Relaxed structures from a DFT study of an adlayer of CH3O on Rh(111)

They can include metastable forms and reference structures, such as a clean host or a free molecule. Learned potentials proposed many of the starting structures, and made any amorphous part.

A slab (C4H12O4Rh64), relaxed in rev-vdW-DF2 with the first 32 atoms held:
84
Lattice="10.7803 0 0 -5.3901 9.336 0 0 0 25" pbc="T T F"
Rh 0 1.556 6
Rh 2.695 1.556 6
Rh 5.39 1.556 6
Rh 8.085 1.556 6
Rh -1.347 3.89 6
Rh 1.347 3.89 6
Rh 4.043 3.89 6
Rh 6.738 3.89 6
Rh -2.695 6.224 6
Rh 0 6.224 6
Rh 2.695 6.224 6
Rh 5.39 6.224 6
Rh -4.043 8.558 6
Rh -1.348 8.558 6
Rh 1.348 8.558 6
Rh 4.043 8.558 6
Rh 1.347 0.778 8.2
Rh 4.043 0.778 8.2
Rh 6.738 0.778 8.2
Rh 9.433 0.778 8.2
Rh 0 3.112 8.2
Rh 2.695 3.112 8.2
Rh 5.39 3.112 8.2
Rh 8.085 3.112 8.2
Rh -1.347 5.446 8.2
Rh 1.347 5.446 8.2
Rh 4.043 5.446 8.2
Rh 6.738 5.446 8.2
Rh -2.695 7.78 8.2
Rh 0 7.78 8.2
Rh 2.695 7.78 8.2
Rh 5.39 7.78 8.2
Rh 4.035 2.334 10.346
Rh 1.343 7.002 10.344
Rh 4.043 7.004 10.345
Rh 2.691 0.028 10.397
Rh 8.083 0.027 10.385
Rh 10.756 0.004 10.411
Rh -1.346 2.33 10.369
Rh 1.325 2.325 10.38
Rh 6.735 2.338 10.35
Rh -0.003 4.642 10.425
Rh 5.388 4.64 10.425
Rh -2.694 4.666 10.352
Rh 2.69 4.694 10.387
Rh -1.353 6.998 10.355
Rh 6.733 7.005 10.353
Rh 0.018 9.325 10.394
Rh 5.377 1.533 12.521
Rh 8.07 1.553 12.542
Rh -0.04 6.224 12.525
Rh 2.687 6.226 12.546
Rh 5.416 6.214 12.524
Rh -2.701 6.257 12.521
Rh -4.035 8.527 12.524
Rh -1.349 8.544 12.533
Rh 4.057 8.552 12.535
Rh 0.026 1.514 12.64
Rh 2.712 1.517 12.557
Rh -1.328 3.914 12.566
Rh 1.32 3.915 12.553
Rh 4.067 3.902 12.564
Rh 6.7 3.907 12.571
Rh 1.304 8.571 12.561
O 8.072 3.139 13.991
O 2.682 3.184 14.006
O 2.692 7.808 14.007
O -0.089 1.452 14.624
H -4.845 8.813 14.954
C 0.689 0.52 15.327
H 1.776 0.733 15.266
C 8.099 3.133 15.421
C 2.641 3.398 15.416
C 2.737 7.881 15.43
H 2.792 4.47 15.623
H 9.007 2.6 15.74
H 2.822 8.938 15.733
H 7.196 2.62 15.79
H 1.658 3.079 15.795
H 8.111 4.174 15.78
H 3.614 7.322 15.794
H 1.814 7.446 15.844
H 3.443 2.811 15.892
H 0.386 0.541 16.394

A slab (C4H12O4Rh64), relaxed in rev-vdW-DF2 with the first 32 atoms held:
84
Lattice="10.7803 0 0 -5.3901 9.336 0 0 0 25" pbc="T T F"
Rh 0 1.556 6
Rh 2.695 1.556 6
Rh 5.39 1.556 6
Rh 8.085 1.556 6
Rh -1.347 3.89 6
Rh 1.347 3.89 6
Rh 4.043 3.89 6
Rh 6.738 3.89 6
Rh -2.695 6.224 6
Rh 0 6.224 6
Rh 2.695 6.224 6
Rh 5.39 6.224 6
Rh -4.043 8.558 6
Rh -1.348 8.558 6
Rh 1.348 8.558 6
Rh 4.043 8.558 6
Rh 1.347 0.778 8.2
Rh 4.043 0.778 8.2
Rh 6.738 0.778 8.2
Rh 9.433 0.778 8.2
Rh 0 3.112 8.2
Rh 2.695 3.112 8.2
Rh 5.39 3.112 8.2
Rh 8.085 3.112 8.2
Rh -1.347 5.446 8.2
Rh 1.347 5.446 8.2
Rh 4.043 5.446 8.2
Rh 6.738 5.446 8.2
Rh -2.695 7.78 8.2
Rh 0 7.78 8.2
Rh 2.695 7.78 8.2
Rh 5.39 7.78 8.2
Rh -1.348 2.336 10.344
Rh 4.042 2.336 10.344
Rh -0.002 0.006 10.355
Rh 5.388 0.006 10.355
Rh 1.352 2.329 10.366
Rh 6.742 2.329 10.366
Rh -2.699 4.673 10.363
Rh -0.019 4.682 10.426
Rh 2.692 4.673 10.363
Rh 5.371 4.681 10.426
Rh -1.362 7.008 10.354
Rh 1.338 7.008 10.353
Rh 4.028 7.008 10.354
Rh 6.728 7.008 10.353
Rh -2.696 9.335 10.459
Rh 2.695 9.335 10.459
Rh 0.031 1.562 12.505
Rh 5.421 1.562 12.504
Rh 1.317 3.914 12.507
Rh 6.707 3.914 12.507
Rh -2.711 6.208 12.518
Rh 2.679 6.207 12.518
Rh 2.727 1.571 12.595
Rh 8.117 1.571 12.595
Rh -1.355 3.868 12.594
Rh 4.035 3.868 12.594
Rh -0.025 6.189 12.566
Rh 5.365 6.189 12.566
Rh -4.018 8.579 12.571
Rh -1.374 8.565 12.57
Rh 1.372 8.579 12.571
Rh 4.016 8.565 12.569
O -0.012 7.785 14.004
O 5.378 7.785 14.004
O 3.46 2.673 14.246
O 8.849 2.674 14.246
H 1.708 3.663 14.888
H 7.101 3.671 14.886
C 2.616 3.154 15.284
C 8.004 3.153 15.283
C -0.037 7.809 15.428
C 5.351 7.809 15.428
H -0.935 7.278 15.783
H 0.867 7.311 15.814
H 4.451 7.28 15.782
H 6.253 7.309 15.815
H -0.064 8.856 15.771
H 5.326 8.856 15.771
H 2.289 2.303 15.906
H 7.67 2.3 15.898
H -2.211 3.867 15.907
H 3.18 3.875 15.901

A slab (C5H15O5Rh64), relaxed in rev-vdW-DF2 with the first 32 atoms held:
89
Lattice="10.7803 0 0 -5.3901 9.336 0 0 0 25" pbc="T T F"
Rh 0 1.556 6
Rh 2.695 1.556 6
Rh 5.39 1.556 6
Rh 8.085 1.556 6
Rh -1.347 3.89 6
Rh 1.347 3.89 6
Rh 4.043 3.89 6
Rh 6.738 3.89 6
Rh -2.695 6.224 6
Rh 0 6.224 6
Rh 2.695 6.224 6
Rh 5.39 6.224 6
Rh -4.043 8.558 6
Rh -1.348 8.558 6
Rh 1.348 8.558 6
Rh 4.043 8.558 6
Rh 1.347 0.778 8.2
Rh 4.043 0.778 8.2
Rh 6.738 0.778 8.2
Rh 9.433 0.778 8.2
Rh 0 3.112 8.2
Rh 2.695 3.112 8.2
Rh 5.39 3.112 8.2
Rh 8.085 3.112 8.2
Rh -1.347 5.446 8.2
Rh 1.347 5.446 8.2
Rh 4.043 5.446 8.2
Rh 6.738 5.446 8.2
Rh -2.695 7.78 8.2
Rh 0 7.78 8.2
Rh 2.695 7.78 8.2
Rh 5.39 7.78 8.2
Rh 4.035 2.333 10.346
Rh 6.732 2.335 10.344
Rh -1.349 7 10.341
Rh 1.343 7.003 10.342
Rh 4.042 7.006 10.344
Rh 6.731 7.005 10.343
Rh 2.692 0.028 10.391
Rh 8.083 0.031 10.385
Rh 1.324 2.324 10.378
Rh 9.432 2.329 10.364
Rh -0.004 4.64 10.422
Rh 5.385 4.642 10.422
Rh -2.697 4.691 10.389
Rh 2.69 4.694 10.385
Rh -0.004 9.31 10.428
Rh 5.388 9.326 10.444
Rh 2.704 1.546 12.547
Rh 5.377 1.537 12.521
Rh 8.066 1.557 12.541
Rh -2.697 6.226 12.53
Rh 0.001 6.207 12.515
Rh 2.691 6.226 12.544
Rh 5.385 6.206 12.519
Rh -4.067 8.544 12.549
Rh 4.055 8.558 12.548
Rh 0.012 1.53 12.639
Rh -1.326 3.91 12.564
Rh 1.322 3.913 12.552
Rh 4.067 3.9 12.565
Rh 6.695 3.905 12.563
Rh -1.315 8.553 12.569
Rh 1.316 8.571 12.563
O 8.05 3.144 13.995
O 2.683 3.198 14.017
O -2.636 7.724 14.035
O 2.685 7.816 14.018
O -0.172 1.607 14.622
H -5.156 8.974 15.215
H 1.625 0.759 15.278
C 0.526 0.691 15.419
C 8.026 3.151 15.421
C 2.652 3.428 15.423
C -2.453 7.517 15.431
C 2.679 7.903 15.438
H 2.83 4.498 15.619
H -1.566 6.884 15.595
H 2.732 8.962 15.739
H 7.125 2.617 15.766
H 8.937 2.649 15.778
H 1.663 3.139 15.809
H 7.995 4.195 15.774
H -3.345 7.019 15.846
H 3.553 7.363 15.839
H 1.752 7.45 15.826
H 3.441 2.828 15.905
H -2.306 8.489 15.931
H 0.302 0.91 16.485

A slab (C5H15O5Rh64), relaxed in rev-vdW-DF2 with the first 32 atoms held:
89
Lattice="10.7803 0 0 -5.3901 9.336 0 0 0 25" pbc="T T F"
Rh 0 1.556 6
Rh 2.695 1.556 6
Rh 5.39 1.556 6
Rh 8.085 1.556 6
Rh -1.347 3.89 6
Rh 1.347 3.89 6
Rh 4.043 3.89 6
Rh 6.738 3.89 6
Rh -2.695 6.224 6
Rh 0 6.224 6
Rh 2.695 6.224 6
Rh 5.39 6.224 6
Rh -4.043 8.558 6
Rh -1.348 8.558 6
Rh 1.348 8.558 6
Rh 4.043 8.558 6
Rh 1.347 0.778 8.2
Rh 4.043 0.778 8.2
Rh 6.738 0.778 8.2
Rh 9.433 0.778 8.2
Rh 0 3.112 8.2
Rh 2.695 3.112 8.2
Rh 5.39 3.112 8.2
Rh 8.085 3.112 8.2
Rh -1.347 5.446 8.2
Rh 1.347 5.446 8.2
Rh 4.043 5.446 8.2
Rh 6.738 5.446 8.2
Rh -2.695 7.78 8.2
Rh 0 7.78 8.2
Rh 2.695 7.78 8.2
Rh 5.39 7.78 8.2
Rh 4.042 2.334 10.345
Rh 6.74 2.335 10.345
Rh -1.35 7.002 10.343
Rh 1.342 7.001 10.341
Rh 4.041 7.003 10.343
Rh 6.73 7.008 10.343
Rh 2.692 0.031 10.385
Rh 8.083 0.028 10.391
Rh -1.333 2.322 10.38
Rh 1.34 2.331 10.363
Rh 0.001 4.64 10.422
Rh 5.391 4.643 10.423
Rh -2.694 4.693 10.386
Rh 2.693 4.691 10.386
Rh -0.001 9.31 10.427
Rh 5.39 9.326 10.444
Rh 5.394 1.536 12.522
Rh 8.068 1.546 12.548
Rh 2.705 1.557 12.541
Rh -2.7 6.227 12.539
Rh -0.008 6.207 12.516
Rh 2.688 6.225 12.536
Rh 5.384 6.207 12.519
Rh 4.062 8.544 12.547
Rh -4.06 8.557 12.549
Rh -0.016 1.532 12.636
Rh -1.333 3.915 12.56
Rh 1.318 3.91 12.558
Rh 4.077 3.901 12.565
Rh 6.703 3.904 12.562
Rh -1.322 8.567 12.566
Rh 1.309 8.557 12.568
O 2.704 3.147 13.996
O 8.072 3.198 14.018
O 2.608 7.724 14.037
O -2.707 7.813 14.02
O 0.137 1.609 14.621
H 5.113 8.973 15.202
H 9.117 0.763 15.271
C 10.216 0.69 15.412
C 2.71 3.162 15.422
C 8.095 3.431 15.424
C 2.401 7.517 15.429
C -2.723 7.899 15.44
H 7.905 4.499 15.618
H 1.513 6.88 15.579
H -2.793 8.958 15.74
H 3.61 2.635 15.78
H 1.798 2.655 15.771
H -1.695 3.151 15.815
H 2.729 4.207 15.77
H -3.596 7.348 15.828
H -1.795 7.458 15.841
H 7.31 2.823 15.904
H 3.288 7.023 15.859
H 2.242 8.488 15.925
H -0.339 0.902 16.479

A slab (C5H15O5Rh64), relaxed in rev-vdW-DF2 with the first 32 atoms held:
89
Lattice="10.7803 0 0 -5.3901 9.336 0 0 0 25" pbc="T T F"
Rh 0 1.556 6
Rh 2.695 1.556 6
Rh 5.39 1.556 6
Rh 8.085 1.556 6
Rh -1.347 3.89 6
Rh 1.347 3.89 6
Rh 4.043 3.89 6
Rh 6.738 3.89 6
Rh -2.695 6.224 6
Rh 0 6.224 6
Rh 2.695 6.224 6
Rh 5.39 6.224 6
Rh -4.043 8.558 6
Rh -1.348 8.558 6
Rh 1.348 8.558 6
Rh 4.043 8.558 6
Rh 1.347 0.778 8.2
Rh 4.043 0.778 8.2
Rh 6.738 0.778 8.2
Rh 9.433 0.778 8.2
Rh 0 3.112 8.2
Rh 2.695 3.112 8.2
Rh 5.39 3.112 8.2
Rh 8.085 3.112 8.2
Rh -1.347 5.446 8.2
Rh 1.347 5.446 8.2
Rh 4.043 5.446 8.2
Rh 6.738 5.446 8.2
Rh -2.695 7.78 8.2
Rh 0 7.78 8.2
Rh 2.695 7.78 8.2
Rh 5.39 7.78 8.2
Rh 4.045 2.337 10.342
Rh -1.356 7.003 10.345
Rh 1.344 7.005 10.345
Rh 2.688 0.029 10.381
Rh -1.333 2.321 10.387
Rh 1.341 2.333 10.356
Rh 6.742 2.336 10.352
Rh -2.695 4.691 10.395
Rh 0.02 4.655 10.388
Rh 2.694 4.693 10.378
Rh 5.368 4.674 10.407
Rh 4.045 7.003 10.363
Rh 6.712 7 10.379
Rh -0.002 9.308 10.421
Rh 2.698 9.334 10.353
Rh 5.386 9.331 10.446
Rh 5.42 1.545 12.522
Rh 2.706 1.56 12.54
Rh 8.062 1.582 12.522
Rh -1.359 3.894 12.532
Rh 1.313 3.912 12.548
Rh 4.061 3.888 12.532
Rh 6.741 3.864 12.524
Rh -0.018 6.202 12.515
Rh 2.676 6.223 12.531
Rh -4.052 8.568 12.54
Rh -0.046 1.545 12.63
Rh -2.681 6.186 12.554
Rh 5.412 6.184 12.637
Rh -1.326 8.57 12.564
Rh 1.304 8.568 12.569
Rh 4.052 8.561 12.552
O 2.711 3.152 13.989
O 2.625 7.754 14.003
O -2.712 7.872 14.016
O 0.153 1.662 14.591
O 5.285 6.165 14.62
H 5.903 4.194 14.997
H 8.948 1.304 15.155
C 6.057 5.244 15.344
H 7.146 5.447 15.275
C 9.995 1.033 15.422
C 2.745 3.212 15.415
C 2.485 7.567 15.413
C -2.795 8.161 15.412
H 4.692 9.265 15.381
H 1.587 6.956 15.603
H -2.748 9.252 15.56
H 2.829 4.266 15.725
H 3.622 2.65 15.776
H 1.814 2.766 15.796
H 3.387 7.053 15.78
H -3.754 7.779 15.795
H -1.954 7.673 15.93
H 2.371 8.549 15.898
H 5.758 5.296 16.411
H -0.603 1.362 16.465

A slab (C5H15O5Rh64), relaxed in rev-vdW-DF2 with the first 32 atoms held:
89
Lattice="10.7803 0 0 -5.3901 9.336 0 0 0 25" pbc="T T F"
Rh 0 1.556 6
Rh 2.695 1.556 6
Rh 5.39 1.556 6
Rh 8.085 1.556 6
Rh -1.347 3.89 6
Rh 1.347 3.89 6
Rh 4.043 3.89 6
Rh 6.738 3.89 6
Rh -2.695 6.224 6
Rh 0 6.224 6
Rh 2.695 6.224 6
Rh 5.39 6.224 6
Rh -4.043 8.558 6
Rh -1.348 8.558 6
Rh 1.348 8.558 6
Rh 4.043 8.558 6
Rh 1.347 0.778 8.2
Rh 4.043 0.778 8.2
Rh 6.738 0.778 8.2
Rh 9.433 0.778 8.2
Rh 0 3.112 8.2
Rh 2.695 3.112 8.2
Rh 5.39 3.112 8.2
Rh 8.085 3.112 8.2
Rh -1.347 5.446 8.2
Rh 1.347 5.446 8.2
Rh 4.043 5.446 8.2
Rh 6.738 5.446 8.2
Rh -2.695 7.78 8.2
Rh 0 7.78 8.2
Rh 2.695 7.78 8.2
Rh 5.39 7.78 8.2
Rh -1.347 2.335 10.341
Rh 6.73 2.336 10.342
Rh -2.697 9.332 10.349
Rh 8.081 0.022 10.383
Rh 1.342 2.337 10.351
Rh 4.037 2.335 10.355
Rh -2.699 4.696 10.38
Rh -0.025 4.673 10.406
Rh 2.692 4.696 10.393
Rh 5.408 4.666 10.406
Rh -1.351 6.999 10.366
Rh 1.327 6.993 10.376
Rh 4.05 6.99 10.373
Rh 6.727 6.997 10.372
Rh -0.005 9.308 10.419
Rh 5.389 9.305 10.417
Rh 0.028 1.542 12.519
Rh 2.687 1.587 12.52
Rh 5.35 1.553 12.521
Rh 8.079 1.559 12.538
Rh -1.331 3.878 12.528
Rh 1.349 3.856 12.524
Rh 4.032 3.867 12.53
Rh 6.715 3.885 12.545
Rh -2.703 6.218 12.538
Rh 2.687 6.194 12.543
Rh 0.021 6.179 12.636
Rh 5.364 6.191 12.632
Rh -4.076 8.578 12.562
Rh -1.328 8.582 12.567
Rh 1.314 8.586 12.553
Rh 4.056 8.584 12.555
O 8.129 3.115 14.018
O -2.709 7.811 13.977
O 2.675 7.878 13.998
O -0.113 6.092 14.618
O 5.284 6.236 14.619
H 0.673 4.164 14.902
H 4.093 4.521 14.856
C 4.962 5.068 15.313
C 0.721 5.207 15.311
H 1.787 5.508 15.285
C 8.31 3.132 15.432
H 5.801 4.346 15.352
C -2.729 7.79 15.41
C 2.698 8.124 15.405
H 2.777 9.209 15.579
H 9.233 2.585 15.686
H -1.837 7.243 15.75
H -3.656 7.286 15.726
H -2.385 4.176 15.773
H 3.575 7.611 15.83
H 1.764 7.745 15.848
H -2.711 8.829 15.776
H 7.445 2.648 15.915
H 0.393 5.165 16.37
H 4.67 5.333 16.351

A slab (C6H18O6Rh64), relaxed in rev-vdW-DF2 with the first 32 atoms held:
94
Lattice="10.7803 0 0 -5.3901 9.336 0 0 0 25" pbc="T T F"
Rh 0 1.556 6
Rh 2.695 1.556 6
Rh 5.39 1.556 6
Rh 8.085 1.556 6
Rh -1.347 3.89 6
Rh 1.347 3.89 6
Rh 4.043 3.89 6
Rh 6.738 3.89 6
Rh -2.695 6.224 6
Rh 0 6.224 6
Rh 2.695 6.224 6
Rh 5.39 6.224 6
Rh -4.043 8.558 6
Rh -1.348 8.558 6
Rh 1.348 8.558 6
Rh 4.043 8.558 6
Rh 1.347 0.778 8.2
Rh 4.043 0.778 8.2
Rh 6.738 0.778 8.2
Rh 9.433 0.778 8.2
Rh 0 3.112 8.2
Rh 2.695 3.112 8.2
Rh 5.39 3.112 8.2
Rh 8.085 3.112 8.2
Rh -1.347 5.446 8.2
Rh 1.347 5.446 8.2
Rh 4.043 5.446 8.2
Rh 6.738 5.446 8.2
Rh -2.695 7.78 8.2
Rh 0 7.78 8.2
Rh 2.695 7.78 8.2
Rh 5.39 7.78 8.2
Rh 4.044 2.335 10.342
Rh 2.692 0.025 10.379
Rh -1.333 2.325 10.385
Rh 1.337 2.334 10.353
Rh 6.742 2.336 10.353
Rh -2.693 4.691 10.391
Rh 0.021 4.667 10.398
Rh 2.694 4.694 10.373
Rh 5.368 4.668 10.405
Rh -1.338 6.993 10.37
Rh 1.339 6.998 10.366
Rh 4.045 7 10.362
Rh 6.717 6.997 10.37
Rh 0.001 9.306 10.417
Rh 2.695 9.331 10.35
Rh 5.386 9.328 10.438
Rh 5.421 1.547 12.52
Rh 2.708 1.559 12.537
Rh 8.06 1.578 12.52
Rh -1.364 3.874 12.526
Rh 1.339 3.89 12.521
Rh 4.064 3.887 12.538
Rh 6.738 3.868 12.527
Rh -2.7 6.197 12.533
Rh 2.687 6.221 12.531
Rh -4.053 8.569 12.535
Rh 4.05 8.558 12.549
Rh -0.046 1.536 12.622
Rh -0.034 6.18 12.625
Rh 5.407 6.189 12.625
Rh -1.329 8.585 12.561
Rh 1.308 8.571 12.568
O 2.691 3.153 13.999
O 2.649 7.77 13.993
O -2.705 7.883 14.005
O 0.155 1.653 14.584
O 0.037 6.01 14.605
O 5.43 6.258 14.613
H -0.887 4.12 14.722
H 6.754 4.646 14.871
H 8.96 1.258 15.156
C -0.825 5.119 15.245
C 5.851 5.129 15.327
H -1.86 5.505 15.33
C 10.014 1.008 15.421
C 2.595 3.244 15.421
H 5.071 4.348 15.388
C 2.557 7.615 15.415
C -2.764 8.168 15.403
H 4.734 9.244 15.383
H -2.881 9.255 15.544
H 1.678 6.988 15.628
H 1.663 2.749 15.729
H 2.58 4.308 15.71
H 3.487 7.138 15.762
H -3.636 7.645 15.825
H 3.467 2.742 15.872
H -1.831 7.824 15.876
H 2.434 8.608 15.874
H -0.436 4.906 16.263
H 6.126 5.436 16.357
H -0.588 1.345 16.463

A slab (C6H18O6Rh64), relaxed in rev-vdW-DF2 with the first 32 atoms held:
94
Lattice="10.7803 0 0 -5.3901 9.336 0 0 0 25" pbc="T T F"
Rh 0 1.556 6
Rh 2.695 1.556 6
Rh 5.39 1.556 6
Rh 8.085 1.556 6
Rh -1.347 3.89 6
Rh 1.347 3.89 6
Rh 4.043 3.89 6
Rh 6.738 3.89 6
Rh -2.695 6.224 6
Rh 0 6.224 6
Rh 2.695 6.224 6
Rh 5.39 6.224 6
Rh -4.043 8.558 6
Rh -1.348 8.558 6
Rh 1.348 8.558 6
Rh 4.043 8.558 6
Rh 1.347 0.778 8.2
Rh 4.043 0.778 8.2
Rh 6.738 0.778 8.2
Rh 9.433 0.778 8.2
Rh 0 3.112 8.2
Rh 2.695 3.112 8.2
Rh 5.39 3.112 8.2
Rh 8.085 3.112 8.2
Rh -1.347 5.446 8.2
Rh 1.347 5.446 8.2
Rh 4.043 5.446 8.2
Rh 6.738 5.446 8.2
Rh -2.695 7.78 8.2
Rh 0 7.78 8.2
Rh 2.695 7.78 8.2
Rh 5.39 7.78 8.2
Rh 6.73 2.333 10.335
Rh 2.688 4.664 10.341
Rh 4.041 7.012 10.341
Rh 2.697 0.002 10.358
Rh 8.085 0.033 10.383
Rh -1.347 2.331 10.352
Rh 1.325 2.342 10.417
Rh 4.032 2.353 10.392
Rh -2.7 4.7 10.375
Rh -0.026 4.652 10.379
Rh 5.408 4.657 10.371
Rh -1.32 6.992 10.382
Rh 1.369 6.992 10.38
Rh 6.714 7.005 10.383
Rh 0.001 9.308 10.429
Rh 0.005 0.001 10.451
Rh 5.348 1.546 12.528
Rh 2.703 1.581 12.53
Rh 8.055 1.571 12.518
Rh -1.367 3.9 12.523
Rh 6.727 3.888 12.523
Rh -2.697 6.231 12.538
Rh 2.718 6.216 12.467
Rh 5.401 6.225 12.54
Rh 0.041 1.542 12.632
Rh 4.053 3.847 12.556
Rh 1.31 3.887 12.577
Rh 0.019 6.194 12.577
Rh -4.069 8.561 12.56
Rh -1.3 8.56 12.57
Rh 1.358 8.586 12.596
Rh 4.012 8.596 12.589
O 7.991 3.143 14.027
O 4.104 5.412 14.004
O -2.652 7.768 14.03
O 0.976 5.215 14.194
O 2.68 8.267 14.212
O -0.193 1.742 14.598
H 1.789 1.376 15.169
H -0.699 4.511 15.239
H 8.727 0.612 15.271
H 0.642 0.023 15.437
C 0.738 1.128 15.446
C 7.788 3.227 15.432
C 0.331 4.861 15.408
C 4.125 5.441 15.422
C -2.508 7.648 15.441
C 2.672 9.076 15.387
H 7.035 0.078 15.606
H 6.863 2.691 15.702
H 7.696 4.287 15.726
H -1.597 7.072 15.667
H 4.989 4.865 15.793
H 3.192 4.998 15.805
H 4.201 6.487 15.76
H 8.651 2.771 15.944
H 0.895 4.049 15.899
H -3.389 7.129 15.856
H -2.425 8.652 15.888
H 0.32 5.747 16.069
H 3.032 8.459 16.233
H 0.564 1.484 16.483

A slab (C6H18O6Rh64), relaxed in rev-vdW-DF2 with the first 32 atoms held:
94
Lattice="10.7803 0 0 -5.3901 9.336 0 0 0 25" pbc="T T F"
Rh 0 1.556 6
Rh 2.695 1.556 6
Rh 5.39 1.556 6
Rh 8.085 1.556 6
Rh -1.347 3.89 6
Rh 1.347 3.89 6
Rh 4.043 3.89 6
Rh 6.738 3.89 6
Rh -2.695 6.224 6
Rh 0 6.224 6
Rh 2.695 6.224 6
Rh 5.39 6.224 6
Rh -4.043 8.558 6
Rh -1.348 8.558 6
Rh 1.348 8.558 6
Rh 4.043 8.558 6
Rh 1.347 0.778 8.2
Rh 4.043 0.778 8.2
Rh 6.738 0.778 8.2
Rh 9.433 0.778 8.2
Rh 0 3.112 8.2
Rh 2.695 3.112 8.2
Rh 5.39 3.112 8.2
Rh 8.085 3.112 8.2
Rh -1.347 5.446 8.2
Rh 1.347 5.446 8.2
Rh 4.043 5.446 8.2
Rh 6.738 5.446 8.2
Rh -2.695 7.78 8.2
Rh 0 7.78 8.2
Rh 2.695 7.78 8.2
Rh 5.39 7.78 8.2
Rh -1.347 7.005 10.338
Rh 1.341 7.006 10.34
Rh 4.043 7.005 10.338
Rh 6.731 7.006 10.34
Rh 2.692 0.031 10.386
Rh 8.082 0.031 10.386
Rh 1.323 2.324 10.378
Rh 4.035 2.329 10.362
Rh 6.713 2.324 10.378
Rh 9.425 2.329 10.361
Rh -0.006 4.64 10.414
Rh 5.384 4.64 10.414
Rh -2.7 4.69 10.382
Rh 2.69 4.689 10.382
Rh -0.005 9.326 10.443
Rh 5.385 9.326 10.443
Rh 2.689 1.548 12.543
Rh 8.08 1.548 12.543
Rh -2.697 6.228 12.53
Rh -0.001 6.206 12.511
Rh 2.693 6.228 12.53
Rh 5.389 6.206 12.512
Rh -4.064 8.546 12.548
Rh -1.33 8.545 12.549
Rh 1.326 8.546 12.548
Rh 4.06 8.545 12.549
Rh 0.003 1.528 12.636
Rh 5.393 1.529 12.636
Rh -1.328 3.912 12.555
Rh 1.314 3.917 12.551
Rh 4.062 3.912 12.556
Rh 6.704 3.917 12.552
O 2.676 3.203 13.994
O 8.068 3.204 13.994
O -2.638 7.738 14.035
O 2.749 7.737 14.035
O -0.207 1.611 14.615
O 5.187 1.614 14.615
H -5.159 8.99 15.223
H 0.24 8.996 15.226
H 1.606 0.795 15.271
H 7.003 0.803 15.267
C 0.509 0.711 15.417
C 5.907 0.718 15.417
C 2.691 3.393 15.409
C 8.092 3.397 15.409
C -2.46 7.583 15.438
C 2.917 7.576 15.438
H -2.494 4.46 15.622
H 2.881 4.457 15.625
H 3.802 6.946 15.631
H -1.573 6.956 15.628
H 3.499 2.773 15.825
H 8.9 2.775 15.823
H 1.711 3.101 15.815
H 7.114 3.108 15.821
H -3.354 7.099 15.868
H 2.02 7.094 15.861
H -2.314 8.572 15.902
H 3.064 8.563 15.906
H 0.286 0.938 16.48
H 5.687 0.947 16.481

A slab (C6H18O6Rh64), relaxed in rev-vdW-DF2 with the first 32 atoms held:
94
Lattice="10.7803 0 0 -5.3901 9.336 0 0 0 25" pbc="T T F"
Rh 0 1.556 6
Rh 2.695 1.556 6
Rh 5.39 1.556 6
Rh 8.085 1.556 6
Rh -1.347 3.89 6
Rh 1.347 3.89 6
Rh 4.043 3.89 6
Rh 6.738 3.89 6
Rh -2.695 6.224 6
Rh 0 6.224 6
Rh 2.695 6.224 6
Rh 5.39 6.224 6
Rh -4.043 8.558 6
Rh -1.348 8.558 6
Rh 1.348 8.558 6
Rh 4.043 8.558 6
Rh 1.347 0.778 8.2
Rh 4.043 0.778 8.2
Rh 6.738 0.778 8.2
Rh 9.433 0.778 8.2
Rh 0 3.112 8.2
Rh 2.695 3.112 8.2
Rh 5.39 3.112 8.2
Rh 8.085 3.112 8.2
Rh -1.347 5.446 8.2
Rh 1.347 5.446 8.2
Rh 4.043 5.446 8.2
Rh 6.738 5.446 8.2
Rh -2.695 7.78 8.2
Rh 0 7.78 8.2
Rh 2.695 7.78 8.2
Rh 5.39 7.78 8.2
Rh 4.041 2.335 10.341
Rh 6.737 2.332 10.339
Rh -4.043 7.009 10.342
Rh 4.043 7.007 10.341
Rh 2.694 0.028 10.382
Rh 8.084 0.024 10.389
Rh -1.333 2.323 10.377
Rh 1.337 2.335 10.358
Rh 5.39 4.644 10.415
Rh -2.694 4.692 10.384
Rh 0 4.654 10.437
Rh 2.692 4.696 10.379
Rh -1.333 6.991 10.375
Rh 1.338 6.996 10.362
Rh 0.003 9.307 10.42
Rh 5.392 9.326 10.44
Rh 5.386 1.535 12.513
Rh 2.706 1.562 12.536
Rh 8.06 1.551 12.546
Rh -1.345 3.893 12.539
Rh 1.343 3.9 12.537
Rh -2.714 6.217 12.539
Rh 2.704 6.228 12.534
Rh 5.394 6.203 12.515
Rh -0.015 1.54 12.623
Rh 4.075 3.902 12.559
Rh 6.699 3.89 12.551
Rh -0.023 6.196 12.627
Rh 4.066 8.549 12.551
Rh -4.061 8.561 12.551
Rh -1.334 8.581 12.557
Rh 1.314 8.566 12.563
O 7.95 3.093 14.042
O 2.713 3.173 14.002
O 2.687 7.759 14.014
O -2.698 7.879 14.025
O 0.189 1.688 14.597
O 0.094 6.232 14.609
H -0.365 4.259 15.164
H 9.219 0.778 15.279
H -1.721 5.43 15.265
H 5.271 9.063 15.263
C 10.317 0.769 15.428
C 7.611 3.057 15.426
C 2.713 3.278 15.424
C -0.625 5.314 15.391
C 2.65 7.588 15.431
C -2.638 8.151 15.424
H 6.824 2.302 15.591
H -2.831 9.223 15.593
H 7.238 4.046 15.739
H 2.678 4.342 15.707
H 1.795 6.939 15.67
H 1.823 2.753 15.803
H 3.634 2.816 15.817
H 3.599 7.133 15.761
H -1.637 7.884 15.794
H -3.407 7.551 15.94
H 2.52 8.57 15.912
H 8.505 2.799 16.014
H -0.254 1.04 16.485
H -0.382 5.506 16.458
